Relaxed surfaces of SrVTeO6 (P-31c)

Miller indices refer to the conventional cell with roughly a = 5.2 Å, c = 10.8 Å. A slab's termination, or an adsorbate's site, needn't be the most stable one. Unless it was free, the lattice is the bulk crystal's, which may come from another functional.

A (10-12) slab (48 O, 8 Sr, 8 Te and 8 V atoms), relaxed in r2SCAN:
72
Lattice="5.1597 0 0 -0.0193 13.9518 0 0 0 27.8673" pbc="T T F"
O 3.163 11.12 7.696
O 0.486 4.238 7.756
O 1.514 6.854 7.769
O 4.184 13.756 7.778
O 1.665 0.443 8.357
V 0.118 5.716 8.402
O 4.191 7.457 8.425
Te 2.682 12.71 8.447
Sr 2.496 2.986 8.796
Sr 5.104 9.733 8.798
O 0.953 12.129 9.093
O 3.512 5.162 9.151
V 0.097 13.827 9.237
Te 2.617 6.85 9.312
O 4.587 1.715 9.72
O 2.075 8.701 9.783
O 1.029 5.883 10.011
O 3.565 12.857 10.066
O 0.686 0.038 11.038
O 1.604 2.793 11.066
O 4.217 9.786 11.119
O 3.218 7.041 11.175
Te 0.029 1.8 11.535
V 2.629 8.781 11.6
O 4.193 3.423 11.901
O 1.619 10.466 11.938
Sr 5.138 5.812 12.287
Sr 2.527 12.8 12.373
O 3.666 1.1 12.468
O 1.065 8.139 12.515
V 2.619 2.749 12.759
Te 0.049 9.769 12.782
O 1.073 1.685 13.173
O 1.982 4.489 13.225
O 3.658 8.757 13.281
O 4.598 11.553 13.265
O 3.141 2.814 14.603
O 4.082 5.61 14.586
O 0.598 9.877 14.643
O 1.507 12.681 14.694
Te 2.531 4.598 15.086
V 5.12 11.617 15.108
O 1.515 6.227 15.352
O 4.074 13.266 15.399
Sr 0.053 1.566 15.495
Sr 2.601 8.555 15.58
O 0.96 3.9 15.929
O 3.546 10.944 15.966
V 5.11 5.585 16.267
Te 2.551 12.566 16.333
O 3.523 4.581 16.748
O 4.522 7.326 16.693
O 1.913 0.377 16.829
O 0.976 11.573 16.801
O 4.175 1.509 17.801
O 1.551 8.483 17.856
O 0.505 5.666 18.084
O 3.152 12.652 18.147
V 2.483 0.539 18.63
Te 5.123 7.516 18.555
O 4.227 9.205 18.716
O 1.627 2.238 18.774
Sr 2.635 4.634 19.07
Sr 0.084 11.381 19.071
Te 5.058 1.657 19.42
O 3.549 6.909 19.442
V 2.462 8.651 19.466
O 0.914 13.924 19.51
O 3.556 0.61 20.089
O 1.065 7.512 20.098
O 2.094 10.129 20.111
O 4.576 3.247 20.171

A (10-12) slab with OH added as an adsorbate (1 H, 49 O, 8 Sr, 8 Te and 8 V atoms, net moment 0.3 μB), relaxed in r2SCAN with the first 54 atoms held:
74
Lattice="5.1597 0 0 -0.0193 13.9518 0 0 0 27.8673" pbc="T T F"
O 3.163 11.12 6.446
O 0.486 4.238 6.506
O 1.514 6.854 6.519
O 4.184 13.756 6.528
O 1.665 0.443 7.107
V 0.118 5.716 7.152
O 4.191 7.457 7.175
Te 2.682 12.71 7.197
Sr 2.496 2.986 7.546
Sr 5.104 9.733 7.548
O 0.953 12.129 7.843
O 3.512 5.162 7.901
V 0.097 13.827 7.987
Te 2.617 6.85 8.062
O 4.587 1.715 8.47
O 2.075 8.701 8.533
O 1.029 5.883 8.761
O 3.565 12.857 8.816
O 0.686 0.038 9.788
O 1.604 2.793 9.816
O 3.218 7.041 9.925
O 4.217 9.786 9.869
Te 0.029 1.8 10.285
V 2.629 8.781 10.35
O 4.193 3.423 10.651
O 1.619 10.466 10.688
Sr 5.138 5.812 11.037
Sr 2.527 12.8 11.123
O 3.666 1.1 11.218
O 1.065 8.139 11.265
V 2.619 2.749 11.509
Te 0.049 9.769 11.532
O 1.073 1.685 11.923
O 1.982 4.489 11.975
O 3.658 8.757 12.031
O 4.598 11.553 12.015
O 4.082 5.61 13.336
O 3.141 2.814 13.353
O 0.598 9.877 13.393
O 1.507 12.681 13.444
Te 2.531 4.598 13.836
V 5.12 11.617 13.858
O 1.515 6.227 14.102
O 4.074 13.266 14.149
Sr 0.053 1.566 14.245
Sr 2.601 8.555 14.33
O 0.96 3.9 14.679
O 3.546 10.944 14.716
V 5.11 5.585 15.017
Te 2.551 12.566 15.083
O 4.522 7.326 15.443
O 3.523 4.581 15.498
O 1.913 0.377 15.579
O 0.976 11.573 15.551
O 1.527 8.504 16.612
O 4.14 1.431 16.728
O 0.51 5.682 16.832
O 3.14 12.636 16.904
Te 5.098 7.498 17.305
V 2.538 0.525 17.401
O 4.181 9.19 17.45
O 1.615 2.158 17.598
Sr 2.619 4.498 17.821
Sr 0.078 11.441 17.836
O 0.926 13.828 18.122
O 3.521 6.903 18.197
V 2.452 8.632 18.19
Te 5.103 1.571 18.43
O 4.471 3.262 18.776
O 1.047 7.546 18.847
O 3.538 0.456 18.88
O 2.118 10.082 18.88
O 0.656 1.412 20.221
H 0.255 2.138 20.717

A (10-12) slab (48 O, 8 Sr, 8 Te and 8 V atoms), relaxed in r2SCAN with the first 54 atoms held:
72
Lattice="5.1597 0 0 -0.0193 13.9518 0 0 0 27.8673" pbc="T T F"
O 3.163 11.12 6.446
O 0.486 4.238 6.506
O 1.514 6.854 6.519
O 4.184 13.756 6.528
O 1.665 0.443 7.107
V 0.118 5.716 7.152
O 4.191 7.457 7.175
Te 2.682 12.71 7.197
Sr 2.496 2.986 7.546
Sr 5.104 9.733 7.548
O 0.953 12.129 7.843
O 3.512 5.162 7.901
V 0.097 13.827 7.987
Te 2.617 6.85 8.062
O 4.587 1.715 8.47
O 2.075 8.701 8.533
O 1.029 5.883 8.761
O 3.565 12.857 8.816
O 0.686 0.038 9.788
O 1.604 2.793 9.816
O 3.218 7.041 9.925
O 4.217 9.786 9.869
Te 0.029 1.8 10.285
V 2.629 8.781 10.35
O 4.193 3.423 10.651
O 1.619 10.466 10.688
Sr 5.138 5.812 11.037
Sr 2.527 12.8 11.123
O 3.666 1.1 11.218
O 1.065 8.139 11.265
V 2.619 2.749 11.509
Te 0.049 9.769 11.532
O 1.073 1.685 11.923
O 1.982 4.489 11.975
O 3.658 8.757 12.031
O 4.598 11.553 12.015
O 4.082 5.61 13.336
O 3.141 2.814 13.353
O 0.598 9.877 13.393
O 1.507 12.681 13.444
Te 2.531 4.598 13.836
V 5.12 11.617 13.858
O 1.515 6.227 14.102
O 4.074 13.266 14.149
Sr 0.053 1.566 14.245
Sr 2.601 8.555 14.33
O 0.96 3.9 14.679
O 3.546 10.944 14.716
V 5.11 5.585 15.017
Te 2.551 12.566 15.083
O 4.522 7.326 15.443
O 3.523 4.581 15.498
O 1.913 0.377 15.579
O 0.976 11.573 15.551
O 1.512 8.548 16.623
O 0.58 5.717 16.797
O 3.238 12.544 16.839
O 4.216 1.471 16.965
Te 5.095 7.464 17.305
O 4.155 9.153 17.475
V 2.554 0.277 17.66
Sr 2.583 4.403 17.839
O 1.812 2.059 17.917
Sr -0.009 11.507 17.866
O 1.034 13.602 18.123
O 3.511 6.89 18.194
V 2.458 8.609 18.156
Te 5.148 1.846 18.565
O 4.817 3.684 18.585
O 1.06 7.542 18.837
O 2.171 9.997 18.94
O 3.438 13.868 18.977
